Relaxed structures from a DFT study of one Pb atom on free-standing graphene with a six-atom hole (one ring) whose 6 rim atoms are replaced by O

They can include metastable forms and reference structures, such as a clean host or a free molecule. Learned potentials proposed many of the starting structures, and made any amorphous part.

A slab (C60O6Pb), relaxed in r2SCAN+rVV10:
67
Lattice="14.7285 0 0 -7.3642 12.7552 0 0 0 14" pbc="T T F"
C 3.622 0.714 5.786
C 6.103 0.717 5.786
C 8.585 0.718 5.782
C 11.063 0.718 5.779
O 2.426 1.422 5.781
C 4.866 1.412 5.786
C 7.344 1.43 5.782
C 9.82 1.415 5.776
O 12.261 1.422 5.765
O -0.02 2.835 5.782
C 2.411 2.812 5.787
C 4.878 2.838 5.785
C 7.344 2.838 5.781
C 9.81 2.84 5.778
C 12.278 2.815 5.781
C -1.23 3.517 5.788
C 1.191 3.516 5.789
C 3.637 3.541 5.788
C 6.104 3.546 5.783
C 8.584 3.547 5.781
C 11.052 3.542 5.784
C -1.248 4.943 5.795
C 1.21 4.943 5.794
C 3.654 4.959 5.79
C 6.111 4.974 5.784
C 8.578 4.974 5.785
C 11.035 4.96 5.792
C -2.469 5.667 5.797
C -0.019 5.666 5.798
C 2.43 5.666 5.794
C 4.892 5.677 5.788
C 7.345 5.693 5.784
C 9.797 5.678 5.791
C -2.471 7.098 5.8
C -0.019 7.082 5.802
C 2.433 7.098 5.797
C 4.895 7.108 5.788
C 7.346 7.109 5.783
C 9.795 7.109 5.793
C -3.71 7.816 5.798
C -1.253 7.802 5.803
C 1.215 7.802 5.802
C 3.671 7.816 5.794
C 6.117 7.829 5.781
C 8.574 7.833 5.788
C -3.726 9.235 5.796
C -1.259 9.23 5.801
C 1.221 9.23 5.804
C 3.688 9.235 5.801
C 6.135 9.254 5.783
C 8.558 9.258 5.784
C -2.485 9.938 5.797
C -0.019 9.938 5.8
C 2.448 9.938 5.806
O 7.343 9.939 5.767
C -4.953 9.964 5.789
C 4.917 9.953 5.803
C -0.019 11.346 5.793
O -4.938 11.353 5.783
C -2.497 11.364 5.792
C 2.458 11.364 5.798
O 4.908 11.358 5.838
C -3.742 12.061 5.787
C -1.26 12.059 5.79
C 1.222 12.059 5.789
C 3.696 12.069 5.801
Pb 6.206 12.107 8.235

A slab (C60O6Pb), relaxed in r2SCAN+rVV10:
67
Lattice="14.7285 0 0 -7.3642 12.7552 0 0 0 14" pbc="T T F"
Pb -0.001 0 7.009
C 3.654 0.698 6.992
C 6.124 0.707 7.002
C 8.601 0.707 7.016
C 11.072 0.698 7.019
O 2.437 1.407 6.99
C 4.888 1.407 6.995
C 7.363 1.418 7.01
C 9.838 1.407 7.02
O 12.29 1.407 7.021
O -0.002 2.815 6.995
C 2.43 2.815 6.985
C 4.897 2.829 6.991
C 7.363 2.831 7.009
C 9.829 2.828 7.019
C 12.295 2.817 7.011
C -1.224 3.514 6.998
C 1.221 3.513 6.986
C 3.662 3.531 6.984
C 6.127 3.538 6.999
C 8.599 3.538 7.015
C 11.064 3.531 7.014
C -1.228 4.938 6.99
C 1.225 4.939 6.98
C 3.674 4.951 6.982
C 6.132 4.963 6.997
C 8.594 4.963 7.011
C 11.052 4.952 7.006
C -2.452 5.658 6.995
C -0.001 5.657 6.982
C 2.449 5.658 6.979
C 4.909 5.669 6.988
C 7.363 5.68 7.005
C 9.817 5.668 7.008
C -2.456 7.087 6.99
C -0.001 7.076 6.982
C 2.453 7.087 6.983
C 4.913 7.097 6.992
C 7.363 7.099 7.004
C 9.813 7.097 7.003
C -3.69 7.803 6.995
C -1.232 7.793 6.985
C 1.23 7.793 6.984
C 3.688 7.805 6.99
C 6.137 7.817 7
C 8.59 7.818 7.005
C -3.703 9.225 6.993
C -1.237 9.217 6.988
C 1.235 9.218 6.993
C 3.7 9.224 7
C 6.141 9.243 7.005
C 8.586 9.241 7.004
C -4.933 9.939 6.997
C -2.467 9.927 6.991
C -0.001 9.925 6.994
C 2.465 9.927 7.002
C 4.932 9.94 7.008
O 7.364 9.941 7.01
O -4.928 11.348 6.996
C -2.477 11.349 6.995
C -0.002 11.337 7.002
C 2.473 11.349 7.012
O 4.925 11.348 7.018
C -1.239 12.049 7
C 1.238 12.049 7.011
C -3.71 12.057 6.994
C 3.708 12.057 7.017
